Relaxed structures: Cu3Sn with Ag on 6 of 30 Cu sites and Sb on 2 of 10 Sn sites

The cell and atoms relaxed within their starting symmetry. The learned potential PET-MAD chose the sites of any additives.

The crystal (Ag6Cu24Sb2Sn8), relaxed in r2SCAN:
{"group": "Amm2", "cell": {"a": 4.326, "b": 5.632, "c": 50.006}, "sites": [["Ag", "2a", 0, 0, 0.8818], ["Ag", "2b", 0.5, 0, 0.3336], ["Ag", "4d", 0, 0.2436, 0.811], ["Ag", "4e", 0.5, 0.2464, 0.7765], ["Cu", "2a", 0, 0, 0.5693], ["Cu", "2a", 0, 0, 0.6632], ["Cu", "2a", 0, 0, 0.7561], ["Cu", "2a", 0, 0, 0.975], ["Cu", "2b", 0.5, 0, 0.0337], ["Cu", "2b", 0.5, 0, 0.1268], ["Cu", "2b", 0.5, 0, 0.2178], ["Cu", "2b", 0.5, 0, 0.4417], ["Cu", "4d", 0, 0.229, 0.0194], ["Cu", "4d", 0, 0.2321, 0.4265], ["Cu", "4d", 0, 0.2486, 0.207], ["Cu", "4d", 0, 0.249, 0.1132], ["Cu", "4e", 0.5, 0.2284, 0.3969], ["Cu", "4e", 0.5, 0.2287, 0.9896], ["Cu", "4e", 0.5, 0.2445, 0.6761], ["Cu", "4e", 0.5, 0.2478, 0.5833], ["Sb", "2a", 0, 0, 0.3765], ["Sb", "2b", 0.5, 0, 0.8405], ["Sn", "2a", 0, 0, 0.0674], ["Sn", "2a", 0, 0, 0.1606], ["Sn", "2a", 0, 0, 0.2539], ["Sn", "2a", 0, 0, 0.4745], ["Sn", "2b", 0.5, 0, 0.5357], ["Sn", "2b", 0.5, 0, 0.6293], ["Sn", "2b", 0.5, 0, 0.7229], ["Sn", "2b", 0.5, 0, 0.9411]]}
